Relaxed structures from a DFT study of OH on P's site in free-standing monolayer phosphorene

They can include metastable forms and reference structures, such as a clean host or a free molecule. Learned potentials proposed many of the starting structures, and made any amorphous part.

A slab (HOP143, charge +1, net moment 1 μB), relaxed in r2SCAN+rVV10:
145
Lattice="19.7268 0 0 0 27.5215 0 0 0 18" pbc="T T F"
P 14.8 16.449 7.632
P 1.652 16.452 7.627
P 4.944 16.453 7.633
P 8.233 16.455 7.636
P 11.515 16.454 7.636
P 18.087 16.451 7.626
P 0.006 17.921 7.623
P 3.299 17.922 7.627
P 6.589 17.925 7.635
P 9.875 17.929 7.636
P 13.16 17.925 7.635
P 16.443 17.922 7.628
P 1.672 21.042 7.643
P 18.085 21.046 7.644
P 1.49 2.755 7.698
P 11.499 11.845 7.708
P 14.786 11.845 7.705
P 18.075 11.849 7.695
P 1.638 11.855 7.701
P 4.929 11.857 7.706
P 8.215 11.851 7.704
P 3.283 13.324 7.659
P 6.575 13.325 7.665
P 9.86 13.321 7.67
P 13.143 13.316 7.67
P 16.429 13.318 7.663
P 19.718 13.322 7.658
P 4.967 21.044 7.661
P 8.248 21.062 7.674
P 11.54 21.066 7.672
P 14.811 21.065 7.667
P 0.016 22.504 7.664
P 3.321 22.51 7.696
P 6.6 22.527 7.703
P 9.894 22.532 7.708
P 13.178 22.545 7.702
P 16.455 22.535 7.699
P 1.695 25.579 7.704
P 3.276 8.73 7.8
P 6.563 8.71 7.809
P 9.836 8.713 7.822
P 13.117 8.729 7.808
P 16.413 8.73 7.801
P 19.714 8.712 7.792
P 4.965 25.648 7.789
P 8.271 25.631 7.782
P 18.098 25.65 7.768
P 11.548 25.668 7.795
P 14.851 25.722 7.816
P 3.304 27.101 7.79
P 9.893 27.128 7.846
P 11.472 2.716 7.946
P 14.753 2.73 7.911
P 13.104 4.196 7.931
P 16.365 4.23 7.882
P 19.651 4.305 7.905
P 8.199 7.237 7.902
P 11.481 7.249 7.876
P 1.645 7.253 7.909
P 4.906 7.252 7.913
P 14.765 7.262 7.861
P 18.054 7.258 7.86
P 6.624 27.096 7.883
P 13.177 27.157 7.857
P 16.508 27.185 7.855
P 8.166 2.709 8.022
P 18.048 2.785 7.994
P 9.815 4.171 7.988
P 0.068 27.053 7.969
P 4.985 2.617 8.108
P 6.531 4.197 8.069
P 3.196 3.733 8.693
O 0.15 27.516 9.557
P -0.001 14.177 9.734
P 3.288 14.18 9.735
P 6.578 14.18 9.741
P 9.865 14.176 9.747
P 13.152 14.174 9.746
P 16.44 14.174 9.74
P 1.643 15.645 9.722
P 4.934 15.646 9.727
P 8.224 15.647 9.731
P 11.51 15.644 9.732
P 14.797 15.641 9.727
P 18.082 15.644 9.722
P 0.011 18.733 9.715
P 3.302 18.732 9.72
P 6.596 18.73 9.73
P 9.884 18.739 9.731
P 13.168 18.733 9.73
P 16.452 18.734 9.721
P 1.657 20.198 9.723
P 4.951 20.195 9.739
P 8.237 20.203 9.749
P 11.53 20.206 9.748
P 14.81 20.204 9.743
P 18.096 20.201 9.723
P 1.99 2.235 9.811
P 19.713 9.625 9.847
P 1.627 11.095 9.814
P 4.922 11.101 9.819
P 8.207 11.092 9.819
P 11.493 11.089 9.824
P 14.781 11.087 9.82
P 18.069 11.088 9.807
P 0.02 23.257 9.768
P 3.327 23.266 9.81
P 6.605 23.298 9.814
P 9.907 23.293 9.819
P 13.192 23.324 9.812
P 16.455 23.301 9.814
P 1.67 24.71 9.773
P 18.12 24.743 9.818
P 8.26 24.755 9.848
P 3.25 0.389 9.897
P 3.277 9.639 9.854
P 6.561 9.631 9.86
P 9.848 9.621 9.876
P 13.135 9.618 9.869
P 16.425 9.619 9.862
P 4.951 24.76 9.85
P 11.539 24.779 9.858
P 14.834 24.798 9.867
P 6.677 0.215 10.031
P 9.902 0.353 9.972
P 13.163 0.389 9.969
P 16.5 0.495 9.96
P 11.512 1.851 10.017
P 14.785 1.877 9.998
P 13.128 5.033 10.018
P 16.39 5.036 9.982
P 19.716 5.066 10.025
P 8.215 6.518 10.037
P 11.486 6.504 9.999
P 14.76 6.52 9.98
P 18.037 6.509 9.977
P 5.033 1.654 10.139
P 8.233 1.784 10.079
P 17.962 2.137 10.09
P 9.845 5.027 10.064
P 6.545 5.071 10.14
P 1.578 6.614 10.053
P 4.952 6.615 10.056
H 0.206 26.792 10.205
P 3.272 5.273 10.377

A slab (HOP143, charge +1, net moment 1 μB), relaxed in r2SCAN+rVV10:
145
Lattice="19.7268 0 0 0 27.5215 0 0 0 18" pbc="T T F"
P 16.32 26.864 7.022
P 18.053 25.503 7.139
P 18.192 2.736 7.192
P 14.652 25.438 7.171
P 13.103 27.013 7.227
P 14.877 2.714 7.294
P 11.431 21.005 7.347
P 14.748 21.001 7.325
P 18.071 21.044 7.345
P 13.086 22.457 7.312
P 16.393 22.476 7.314
P 11.418 25.594 7.315
P 19.443 27.211 7.274
P 11.556 2.695 7.379
P 13.206 4.165 7.401
P 6.611 8.74 7.442
P 9.906 8.726 7.443
P 1.647 11.846 7.44
P 18.089 11.849 7.436
P 4.933 11.85 7.43
P 8.227 11.857 7.421
P 11.517 11.858 7.419
P 14.802 11.855 7.426
P 0.005 13.318 7.423
P 3.287 13.317 7.421
P 6.576 13.318 7.414
P 9.87 13.324 7.409
P 13.159 13.326 7.41
P 16.447 13.321 7.417
P 11.479 16.45 7.386
P 14.776 16.445 7.382
P 18.069 16.446 7.387
P 1.627 16.45 7.398
P 4.905 16.453 7.4
P 8.185 16.455 7.394
P 3.264 17.923 7.396
P 6.542 17.924 7.39
P 9.831 17.916 7.382
P 13.127 17.912 7.371
P 16.422 17.913 7.369
P 19.709 17.919 7.382
P 1.622 21.07 7.39
P 4.854 21.111 7.413
P 8.135 21.063 7.38
P 9.803 22.498 7.355
P 19.707 22.53 7.375
P 3.218 22.588 7.423
P 6.509 22.556 7.411
P 8.126 25.66 7.421
P 9.809 27.093 7.385
P 8.25 2.686 7.517
P 9.895 4.15 7.463
P 16.534 4.161 7.45
P 1.67 7.24 7.524
P 14.841 7.247 7.467
P 18.114 7.248 7.513
P 4.965 7.27 7.473
P 8.255 7.269 7.459
P 11.548 7.256 7.457
P 0.03 8.713 7.49
P 3.302 8.721 7.483
P 13.196 8.714 7.455
P 16.474 8.722 7.468
P 4.786 25.794 7.55
P 6.52 27.169 7.547
P 0.12 4.148 7.601
P 6.594 4.139 7.559
P 4.985 2.644 7.699
P 3.303 4.049 7.702
P 1.493 25.937 7.658
P 3.19 27.338 7.735
P 1.644 2.613 8.01
P 18.418 1.16 8.791
P 16.484 0.148 9.094
P 13.254 0.309 9.323
P 14.949 1.736 9.302
P 14.722 24.771 9.314
P 18.002 24.825 9.298
P 11.632 1.798 9.437
P 11.465 20.214 9.447
P 14.761 20.222 9.43
P 18.049 20.231 9.442
P 9.814 23.322 9.446
P 13.095 23.295 9.396
P 16.383 23.332 9.385
P 11.466 24.776 9.412
P 9.96 0.36 9.484
P 13.199 4.93 9.514
P 11.571 6.42 9.543
P 6.601 9.58 9.528
P 9.889 9.575 9.526
P 13.174 9.571 9.535
P 16.452 9.577 9.547
P 1.661 11.046 9.542
P 4.954 11.045 9.529
P 8.245 11.043 9.516
P 11.531 11.04 9.515
P 14.809 11.046 9.524
P 18.095 11.046 9.536
P 3.278 14.164 9.504
P 6.566 14.164 9.498
P 9.855 14.17 9.492
P 13.144 14.172 9.493
P 16.431 14.17 9.498
P 19.717 14.167 9.504
P 1.634 15.634 9.494
P 4.921 15.63 9.493
P 8.206 15.632 9.487
P 11.497 15.638 9.482
P 14.787 15.64 9.48
P 18.074 15.639 9.486
P 3.251 18.761 9.485
P 6.527 18.77 9.476
P 9.816 18.754 9.468
P 13.117 18.752 9.454
P 16.411 18.758 9.451
P 19.693 18.762 9.466
P 1.608 20.23 9.476
P 4.883 20.238 9.49
P 8.175 20.228 9.468
P 3.182 23.416 9.524
P 6.506 23.365 9.507
P 19.636 23.362 9.462
P 8.18 24.801 9.496
P 8.337 1.838 9.6
P 16.492 4.923 9.572
P 6.626 5.028 9.624
P 9.914 4.975 9.554
P 14.841 6.392 9.552
P 1.665 6.466 9.636
P 4.997 6.519 9.583
P 8.288 6.467 9.56
P 18.08 6.461 9.619
P 0.016 9.579 9.563
P 3.309 9.579 9.559
P 4.861 24.844 9.581
P 1.513 24.872 9.631
P 6.692 0.37 9.664
P 19.725 4.994 9.667
P 3.364 5.061 9.715
P 5.092 1.866 9.801
P 3.365 0.507 9.874
P 2.01 2.257 10.252
H 19.696 1.361 10.395
O 0.73 1.624 10.978

A slab (HOP143, charge +1, net moment 1 μB), relaxed in r2SCAN+rVV10:
145
Lattice="19.7268 0 0 0 27.5215 0 0 0 18" pbc="T T F"
P 14.71 25.547 7.527
P 18.054 25.532 7.512
P 16.376 26.988 7.464
P 9.846 17.916 7.643
P 13.14 17.912 7.637
P 16.433 17.914 7.635
P 19.721 17.919 7.646
P 11.46 21.029 7.602
P 14.766 21.022 7.592
P 1.637 21.074 7.637
P 8.166 21.068 7.628
P 18.078 21.051 7.605
P 9.827 22.514 7.613
P 13.113 22.486 7.582
P 16.409 22.494 7.587
P 19.716 22.535 7.635
P 11.45 25.633 7.615
P 13.118 27.074 7.594
P 19.565 27.142 7.631
P 11.542 2.736 7.735
P 14.843 2.734 7.71
P 18.145 2.717 7.711
P 0.01 13.321 7.742
P 3.294 13.321 7.74
P 6.583 13.322 7.736
P 9.875 13.325 7.733
P 13.164 13.326 7.734
P 16.452 13.323 7.738
P 11.493 16.448 7.665
P 14.788 16.446 7.662
P 18.08 16.447 7.667
P 1.639 16.45 7.674
P 4.92 16.451 7.675
P 8.202 16.451 7.67
P 3.279 17.923 7.655
P 6.559 17.922 7.651
P 4.886 21.098 7.654
P 3.25 22.576 7.674
P 6.534 22.555 7.655
P 8.163 25.669 7.684
P 9.828 27.119 7.681
P 8.251 2.735 7.821
P 9.894 4.2 7.809
P 13.193 4.2 7.779
P 16.506 4.172 7.826
P 4.966 7.296 7.841
P 8.252 7.295 7.827
P 11.543 7.283 7.829
P 14.836 7.27 7.841
P 3.302 8.743 7.844
P 13.194 8.738 7.823
P 16.474 8.739 7.835
P 6.609 8.767 7.813
P 9.902 8.753 7.814
P 1.653 11.852 7.778
P 4.94 11.854 7.771
P 8.232 11.859 7.765
P 11.522 11.859 7.764
P 14.808 11.857 7.769
P 18.095 11.853 7.775
P 1.583 25.816 7.832
P 4.838 25.782 7.8
P 6.552 27.173 7.792
P 4.982 2.702 7.937
P 0.079 4.15 7.95
P 3.319 4.142 7.949
P 6.6 4.19 7.873
P 1.667 7.266 7.88
P 18.114 7.268 7.872
P 0.026 8.736 7.851
P 3.218 27.285 7.961
P 1.688 2.668 8.195
O 19.299 0.336 9.131
P 16.398 0.228 9.567
P 18.198 1.499 9.604
P 14.75 24.779 9.639
P 18.03 24.801 9.641
P 13.185 0.337 9.707
P 14.855 1.771 9.736
P 3.269 18.772 9.738
P 6.55 18.776 9.732
P 9.837 18.769 9.723
P 13.131 18.763 9.715
P 16.424 18.769 9.712
P 19.71 18.772 9.725
P 1.625 20.24 9.723
P 4.907 20.243 9.736
P 8.194 20.238 9.717
P 11.484 20.229 9.7
P 14.774 20.23 9.693
P 18.064 20.238 9.7
P 9.835 23.325 9.709
P 13.116 23.31 9.672
P 16.397 23.323 9.671
P 19.67 23.336 9.73
P 11.482 24.784 9.698
P 9.922 0.375 9.79
P 11.573 1.824 9.789
P 0 14.196 9.811
P 3.288 14.194 9.811
P 6.576 14.193 9.808
P 9.864 14.197 9.804
P 13.153 14.2 9.804
P 16.441 14.199 9.807
P 1.644 15.663 9.78
P 4.931 15.66 9.78
P 8.217 15.66 9.775
P 11.506 15.664 9.772
P 14.796 15.666 9.771
P 18.084 15.666 9.775
P 3.231 23.38 9.778
P 6.537 23.354 9.756
P 1.56 24.834 9.844
P 4.894 24.828 9.832
P 8.199 24.8 9.756
P 6.677 0.385 9.906
P 8.308 1.858 9.892
P 9.905 4.998 9.911
P 13.187 4.966 9.892
P 16.48 4.957 9.943
P 14.833 6.426 9.929
P 4.993 6.525 9.945
P 8.276 6.484 9.924
P 11.557 6.452 9.917
P 0.018 9.607 9.922
P 3.308 9.607 9.918
P 6.601 9.61 9.895
P 9.889 9.605 9.894
P 13.176 9.601 9.9
P 16.458 9.604 9.911
P 1.662 11.076 9.889
P 4.953 11.075 9.879
P 8.245 11.075 9.872
P 11.532 11.07 9.87
P 14.814 11.073 9.876
P 18.099 11.075 9.885
P 5.075 1.869 10.024
P 0.011 5.003 10.017
P 6.622 5.034 9.958
P 3.362 5.056 10.003
P 1.672 6.474 9.985
P 18.09 6.469 9.975
P 3.373 0.482 10.111
P 1.967 2.156 10.372
H 0.833 1.332 10.536

A slab (HOP143), relaxed in HSE06:
145
Lattice="19.7035 0 0 0 27.4992 0 0 0 18" pbc="T T F"
P 16.35 26.935 7.5
P 14.684 25.497 7.59
P 18.024 25.481 7.582
P 13.097 27.027 7.628
P 11.528 2.713 7.696
P 14.824 2.71 7.673
P 18.126 2.686 7.68
P 9.884 4.183 7.741
P 13.176 4.181 7.713
P 4.963 7.296 7.742
P 8.243 7.292 7.73
P 11.529 7.279 7.735
P 14.816 7.265 7.748
P 3.298 8.743 7.746
P 13.177 8.737 7.732
P 16.452 8.736 7.742
P 6.604 8.77 7.717
P 9.891 8.754 7.722
P 1.649 11.861 7.716
P 4.933 11.863 7.71
P 8.221 11.868 7.705
P 11.506 11.868 7.704
P 14.788 11.866 7.708
P 18.071 11.862 7.714
P 0.008 13.331 7.706
P 3.289 13.332 7.705
P 6.574 13.333 7.702
P 9.862 13.338 7.699
P 13.146 13.337 7.699
P 16.429 13.334 7.703
P 1.633 16.455 7.702
P 4.911 16.455 7.704
P 8.189 16.454 7.7
P 11.475 16.451 7.694
P 14.765 16.45 7.691
P 18.054 16.452 7.695
P 3.272 17.926 7.71
P 6.549 17.926 7.706
P 9.831 17.921 7.7
P 13.119 17.917 7.692
P 16.408 17.919 7.69
P 19.694 17.923 7.701
P 8.151 21.049 7.719
P 11.439 21.009 7.693
P 14.74 21.001 7.681
P 18.05 21.032 7.693
P 1.631 21.056 7.723
P 4.877 21.078 7.742
P 6.522 22.536 7.747
P 9.809 22.496 7.706
P 13.09 22.466 7.674
P 16.382 22.472 7.679
P 19.687 22.513 7.725
P 8.148 25.624 7.745
P 11.431 25.587 7.676
P 9.811 27.076 7.711
P 19.532 27.089 7.677
P 8.241 2.716 7.778
P 16.489 4.148 7.767
P 6.596 4.178 7.805
P 1.664 7.263 7.78
P 18.09 7.263 7.777
P 0.024 8.734 7.754
P 3.242 22.555 7.763
P 6.538 27.131 7.819
P 4.979 2.691 7.888
P 0.077 4.132 7.884
P 3.322 4.141 7.871
P 4.827 25.739 7.86
P 1.576 25.771 7.893
P 3.21 27.245 7.99
P 1.7 2.673 8.149
O 19.263 0.331 9.149
P 16.368 0.24 9.574
P 18.171 1.507 9.59
P 13.164 0.355 9.708
P 14.83 1.792 9.704
P 13.092 23.294 9.746
P 16.367 23.3 9.748
P 14.726 24.765 9.702
P 17.998 24.777 9.706
P 9.905 0.396 9.788
P 11.554 1.847 9.754
P 9.893 5.005 9.818
P 13.171 4.972 9.802
P 14.814 6.434 9.826
P 4.991 6.539 9.836
P 8.268 6.495 9.818
P 11.543 6.459 9.813
P 0.017 9.589 9.817
P 3.304 9.589 9.813
P 6.593 9.592 9.793
P 9.876 9.588 9.794
P 13.158 9.584 9.8
P 16.436 9.587 9.808
P 1.659 11.057 9.8
P 4.946 11.057 9.792
P 8.235 11.059 9.786
P 11.517 11.054 9.785
P 14.795 11.056 9.79
P 18.077 11.056 9.797
P 3.281 14.16 9.78
P 6.565 14.158 9.778
P 9.85 14.162 9.775
P 13.134 14.166 9.774
P 16.418 14.165 9.776
P 19.701 14.163 9.78
P 1.639 15.63 9.778
P 4.923 15.628 9.779
P 8.204 15.629 9.776
P 11.489 15.633 9.772
P 14.775 15.634 9.77
P 18.059 15.633 9.773
P 3.261 18.742 9.79
P 6.538 18.745 9.786
P 9.82 18.737 9.779
P 13.109 18.732 9.771
P 16.399 18.739 9.767
P 19.682 18.743 9.778
P 1.619 20.211 9.791
P 4.897 20.215 9.804
P 8.18 20.211 9.79
P 11.465 20.201 9.774
P 14.751 20.202 9.764
P 18.038 20.21 9.77
P 6.524 23.341 9.831
P 9.817 23.313 9.785
P 19.641 23.316 9.806
P 8.183 24.792 9.816
P 11.462 24.774 9.758
P 6.664 0.413 9.901
P 8.295 1.886 9.853
P 0.012 5.016 9.924
P 6.615 5.045 9.864
P 16.46 4.966 9.854
P 3.362 5.07 9.901
P 1.671 6.484 9.874
P 18.068 6.477 9.87
P 3.224 23.362 9.851
P 1.554 24.814 9.905
P 4.883 24.817 9.892
P 5.066 1.903 9.98
P 3.368 0.518 10.104
P 1.976 2.21 10.324
H 0.831 1.406 10.5

A slab (HOP143, charge -1, net moment 1 μB), relaxed in r2SCAN+rVV10:
145
Lattice="19.7268 0 0 0 27.5215 0 0 0 18" pbc="T T F"
P 1.704 25.588 7.613
P 18.055 25.607 7.634
P 0.024 27.018 7.589
P 1.654 21.036 7.734
P 4.938 21.029 7.741
P 8.229 21.024 7.737
P 11.522 21.033 7.741
P 14.807 21.038 7.748
P 18.083 21.039 7.737
P 0.006 22.503 7.704
P 3.301 22.503 7.72
P 6.586 22.496 7.712
P 9.873 22.496 7.717
P 13.164 22.507 7.721
P 16.443 22.512 7.729
P 4.947 25.635 7.688
P 8.232 25.632 7.704
P 11.519 25.637 7.706
P 14.818 25.688 7.728
P 3.299 27.109 7.71
P 6.591 27.101 7.718
P 9.872 27.104 7.719
P 13.148 27.125 7.73
P 16.477 27.149 7.732
P 4.913 2.715 7.834
P 8.205 2.733 7.786
P 11.501 2.732 7.796
P 14.798 2.726 7.832
P 6.551 4.191 7.829
P 9.852 4.198 7.811
P 13.153 4.189 7.837
P 16.434 4.205 7.837
P 4.922 7.292 7.846
P 8.209 7.303 7.834
P 11.5 7.308 7.83
P 14.783 7.306 7.84
P 6.562 8.768 7.841
P 9.853 8.772 7.837
P 13.141 8.782 7.833
P 1.641 11.869 7.84
P 4.926 11.873 7.835
P 8.215 11.878 7.83
P 11.504 11.88 7.83
P 14.795 11.876 7.833
P 18.083 11.87 7.839
P -0.001 13.339 7.834
P 3.282 13.341 7.832
P 6.569 13.344 7.826
P 9.859 13.348 7.823
P 13.151 13.346 7.825
P 16.442 13.342 7.83
P 1.646 16.452 7.8
P 4.932 16.452 7.799
P 8.222 16.452 7.797
P 11.512 16.451 7.798
P 14.801 16.451 7.801
P 18.086 16.452 7.801
P 0.003 17.922 7.781
P 3.289 17.922 7.781
P 6.577 17.92 7.78
P 9.868 17.919 7.779
P 13.157 17.92 7.781
P 16.443 17.922 7.783
P 3.246 4.149 7.896
P 19.725 4.164 7.928
P 1.635 7.275 7.871
P 18.08 7.284 7.868
P -0.001 8.751 7.868
P 3.272 8.753 7.861
P 16.441 8.761 7.853
P 1.615 2.679 7.983
P 18.07 2.708 7.992
H 0.044 27.45 8.957
P 1.652 24.846 9.72
P 18.104 24.849 9.734
P 3.28 0.37 9.824
P 6.588 0.366 9.819
P 9.858 0.388 9.817
P 13.125 0.388 9.826
P 8.213 1.843 9.846
P 1.648 20.246 9.836
P 4.939 20.239 9.842
P 8.226 20.235 9.838
P 11.515 20.237 9.841
P 14.8 20.239 9.846
P 18.09 20.246 9.838
P 6.581 23.341 9.79
P 9.875 23.337 9.796
P 0.013 23.372 9.768
P 3.292 23.361 9.796
P 13.17 23.356 9.799
P 16.458 23.371 9.807
P 4.946 24.818 9.779
P 8.229 24.802 9.789
P 11.515 24.809 9.792
P 14.808 24.833 9.806
P 16.475 0.404 9.857
P 4.93 1.802 9.881
P 14.794 1.818 9.895
P 11.492 1.857 9.858
P 6.568 4.999 9.923
P 9.854 5.003 9.905
P 13.14 5.01 9.926
P 16.41 5.018 9.93
P 4.926 6.473 9.935
P 8.21 6.47 9.919
P 11.493 6.475 9.916
P 14.775 6.492 9.927
P 3.284 9.588 9.948
P 6.571 9.592 9.93
P 9.857 9.595 9.925
P 13.142 9.597 9.924
P 16.432 9.591 9.939
P 1.641 11.059 9.937
P 4.926 11.06 9.928
P 8.213 11.063 9.922
P 11.499 11.067 9.922
P 14.79 11.063 9.926
P 18.078 11.059 9.934
P 0.001 14.181 9.917
P 3.287 14.182 9.915
P 6.575 14.182 9.91
P 9.863 14.182 9.907
P 13.152 14.181 9.909
P 16.441 14.181 9.913
P 1.644 15.652 9.9
P 4.931 15.652 9.898
P 8.219 15.652 9.895
P 11.508 15.651 9.895
P 14.797 15.65 9.898
P 18.084 15.651 9.9
P 0.005 18.775 9.858
P 3.291 18.774 9.859
P 6.581 18.766 9.859
P 9.871 18.767 9.857
P 13.158 18.767 9.86
P 16.447 18.774 9.861
P 3.292 4.996 9.985
P 19.716 5.014 10.001
P 1.65 6.471 9.975
P 18.063 6.48 9.965
P 19.723 9.589 9.954
P 17.884 2.07 10.085
P 1.703 1.956 10.174
O 0.396 1.179 10.411

A slab (HOP143, charge -1, net moment 1 μB), relaxed in r2SCAN+rVV10:
145
Lattice="19.7268 0 0 0 27.5215 0 0 0 18" pbc="T T F"
P 0 26.862 7.689
P 1.722 25.486 7.817
P 18.005 25.486 7.816
P 0.001 4.324 8.047
P 1.664 21.004 8.004
P 4.956 21.028 8.047
P 14.772 21.029 8.047
P 18.064 21.004 8.004
P 0.001 22.456 7.965
P 3.305 22.48 8.012
P 16.423 22.48 8.012
P 3.22 27.103 7.967
P 16.509 27.104 7.968
P 1.585 2.787 8.096
P 18.144 2.787 8.097
P 3.29 4.186 8.141
P 16.438 4.186 8.142
P 1.652 7.318 8.13
P 4.937 7.291 8.146
P 14.791 7.291 8.146
P 18.075 7.318 8.13
P 6.59 8.748 8.147
P 13.138 8.748 8.147
P 0.001 8.781 8.125
P 3.304 8.775 8.132
P 16.424 8.775 8.133
P 1.647 11.874 8.117
P 4.938 11.872 8.123
P 8.223 11.867 8.129
P 11.505 11.867 8.129
P 14.79 11.872 8.124
P 18.081 11.874 8.117
P 0.001 13.341 8.106
P 3.293 13.34 8.109
P 6.582 13.339 8.116
P 9.864 13.337 8.12
P 13.146 13.339 8.116
P 16.435 13.34 8.11
P 1.649 16.447 8.077
P 18.079 16.447 8.077
P 4.941 16.45 8.088
P 8.225 16.455 8.096
P 11.504 16.455 8.096
P 14.787 16.451 8.088
P 0.001 17.911 8.059
P 3.295 17.915 8.067
P 6.582 17.922 8.082
P 9.864 17.927 8.085
P 13.146 17.923 8.082
P 16.434 17.915 8.067
P 8.225 21.067 8.07
P 11.503 21.067 8.07
P 6.576 22.527 8.051
P 9.864 22.54 8.072
P 13.152 22.527 8.051
P 4.923 25.696 8.052
P 8.214 25.702 8.109
P 11.514 25.701 8.109
P 14.806 25.697 8.053
P 6.559 27.167 8.134
P 13.169 27.167 8.134
P 4.899 2.69 8.158
P 8.208 2.671 8.217
P 11.52 2.671 8.218
P 14.83 2.69 8.158
P 6.565 4.141 8.193
P 9.864 4.13 8.211
P 13.163 4.14 8.193
P 8.22 7.264 8.169
P 11.508 7.264 8.169
P 9.864 8.73 8.159
P 9.864 27.166 8.165
H 0 27.287 9.043
P 18.105 24.806 9.95
P 0.001 23.325 10.028
P 1.623 24.806 9.95
P 3.044 0.415 10.087
P 16.684 0.415 10.088
P 0.001 18.76 10.143
P 1.644 20.229 10.117
P 18.085 20.229 10.118
P 3.269 23.341 10.095
P 16.46 23.341 10.095
P 6.554 23.364 10.142
P 13.175 23.364 10.143
P 4.898 24.823 10.13
P 14.831 24.823 10.131
P 4.777 1.82 10.231
P 14.95 1.82 10.232
P 1.519 2.095 10.231
P 18.21 2.096 10.231
P 3.279 5.021 10.242
P 16.449 5.021 10.243
P 0 5.054 10.175
P 1.653 6.507 10.231
P 4.928 6.477 10.246
P 14.799 6.477 10.246
P 18.075 6.507 10.231
P 0.001 9.599 10.223
P 3.292 9.599 10.228
P 6.577 9.588 10.237
P 9.864 9.585 10.245
P 13.151 9.588 10.237
P 16.436 9.599 10.228
P 1.646 11.066 10.219
P 4.938 11.063 10.225
P 8.222 11.055 10.23
P 11.506 11.055 10.231
P 14.79 11.063 10.226
P 18.082 11.066 10.22
P 0.001 14.179 10.196
P 3.289 14.179 10.2
P 6.578 14.177 10.206
P 9.864 14.176 10.21
P 13.15 14.178 10.207
P 16.439 14.179 10.2
P 1.645 15.647 10.183
P 4.934 15.646 10.191
P 8.222 15.646 10.198
P 11.506 15.646 10.198
P 14.794 15.646 10.192
P 18.083 15.647 10.183
P 3.289 18.762 10.153
P 6.581 18.762 10.172
P 9.864 18.772 10.173
P 13.147 18.762 10.172
P 16.439 18.762 10.154
P 4.935 20.228 10.15
P 8.219 20.238 10.166
P 11.509 20.238 10.167
P 14.793 20.229 10.151
P 9.864 23.366 10.167
P 8.206 24.826 10.18
P 11.522 24.826 10.18
P 6.492 0.38 10.253
P 9.864 0.392 10.289
P 13.236 0.379 10.253
O 0 1.354 10.27
P 8.174 1.852 10.31
P 11.554 1.852 10.311
P 6.557 4.988 10.277
P 9.864 4.983 10.292
P 13.171 4.988 10.277
P 8.213 6.449 10.27
P 11.515 6.449 10.271

A slab (HOP143, charge -1, net moment 1 μB), relaxed in r2SCAN+rVV10:
145
Lattice="19.7268 0 0 0 27.5215 0 0 0 18" pbc="T T F"
H 0.001 27.031 7.058
P 1.719 25.49 8.463
P 18.009 25.491 8.463
P 0.001 26.922 8.479
P 1.664 21.019 8.62
P 18.064 21.019 8.62
P 0.001 22.469 8.59
P 3.302 22.499 8.631
P 16.426 22.499 8.632
P 3.234 27.098 8.621
P 16.494 27.098 8.621
P 1.588 2.761 8.723
P 18.14 2.761 8.723
P 0.001 4.295 8.672
P 1.653 7.306 8.737
P 18.075 7.306 8.738
P 0.001 8.768 8.728
P 3.304 8.764 8.734
P 16.424 8.764 8.734
P 1.647 11.87 8.705
P 4.938 11.868 8.713
P 8.223 11.863 8.718
P 11.505 11.863 8.718
P 14.79 11.868 8.713
P 18.081 11.87 8.706
P 0.001 13.337 8.692
P 3.294 13.336 8.696
P 6.582 13.335 8.703
P 9.864 13.333 8.706
P 13.146 13.335 8.703
P 16.434 13.336 8.696
P 1.649 16.453 8.668
P 4.941 16.456 8.678
P 8.224 16.462 8.686
P 11.504 16.462 8.687
P 14.787 16.456 8.678
P 18.079 16.453 8.668
P 0.001 17.919 8.655
P 3.295 17.921 8.664
P 6.581 17.93 8.679
P 9.864 17.934 8.682
P 13.147 17.93 8.679
P 16.433 17.921 8.664
P 4.952 21.044 8.665
P 14.776 21.044 8.665
P 8.225 21.073 8.685
P 11.503 21.073 8.685
P 6.577 22.536 8.676
P 9.864 22.546 8.696
P 13.151 22.536 8.677
P 4.934 25.692 8.678
P 8.216 25.699 8.743
P 11.512 25.699 8.743
P 14.794 25.692 8.678
P 4.899 2.68 8.789
P 8.208 2.664 8.846
P 11.519 2.664 8.846
P 14.828 2.68 8.789
P 6.564 4.132 8.818
P 9.864 4.124 8.836
P 13.164 4.132 8.818
P 3.286 4.171 8.768
P 16.441 4.171 8.768
P 4.936 7.279 8.755
P 8.22 7.254 8.78
P 11.508 7.254 8.78
P 14.792 7.279 8.756
P 6.588 8.736 8.75
P 9.864 8.72 8.762
P 13.139 8.736 8.75
P 6.565 27.166 8.765
P 9.864 27.162 8.802
P 13.163 27.166 8.766
P 1.61 24.819 10.601
P 18.118 24.819 10.601
P 3.053 0.401 10.732
P 16.675 0.402 10.732
P 0.001 18.759 10.743
P 1.644 20.227 10.727
P 18.084 20.227 10.727
P 0.001 23.322 10.662
P 3.263 23.359 10.716
P 16.465 23.36 10.717
P 0 5.045 10.794
P 1.65 6.501 10.841
P 18.078 6.501 10.841
P 0.001 9.599 10.82
P 3.291 9.599 10.825
P 6.577 9.589 10.836
P 9.864 9.585 10.844
P 13.151 9.589 10.836
P 16.437 9.599 10.825
P 1.646 11.067 10.809
P 4.938 11.064 10.817
P 8.222 11.055 10.823
P 11.506 11.055 10.823
P 14.79 11.064 10.817
P 18.082 11.066 10.809
P 0.001 14.178 10.781
P 3.289 14.178 10.785
P 6.579 14.176 10.793
P 9.864 14.175 10.796
P 13.149 14.176 10.793
P 16.439 14.177 10.786
P 1.645 15.646 10.77
P 4.934 15.644 10.779
P 8.222 15.645 10.787
P 11.506 15.645 10.787
P 14.794 15.644 10.779
P 18.083 15.646 10.77
P 3.288 18.759 10.754
P 6.579 18.76 10.774
P 9.864 18.767 10.777
P 13.149 18.76 10.774
P 16.44 18.759 10.754
P 4.933 20.226 10.762
P 8.219 20.234 10.777
P 11.509 20.234 10.777
P 14.795 20.226 10.762
P 6.554 23.359 10.773
P 9.864 23.359 10.797
P 13.174 23.359 10.773
P 4.905 24.827 10.756
P 8.207 24.821 10.815
P 11.52 24.821 10.815
P 14.823 24.827 10.757
P 6.494 0.377 10.887
P 9.864 0.391 10.925
P 13.233 0.377 10.887
O 0.001 1.291 10.87
P 4.781 1.817 10.865
P 14.947 1.817 10.866
P 8.175 1.851 10.942
P 11.553 1.851 10.942
P 1.5 2.055 10.854
P 18.228 2.055 10.854
P 3.276 5.014 10.864
P 6.557 4.988 10.899
P 9.864 4.984 10.915
P 13.171 4.988 10.899
P 16.452 5.014 10.865
P 8.213 6.45 10.886
P 11.515 6.45 10.886
P 4.925 6.473 10.859
P 14.803 6.473 10.859
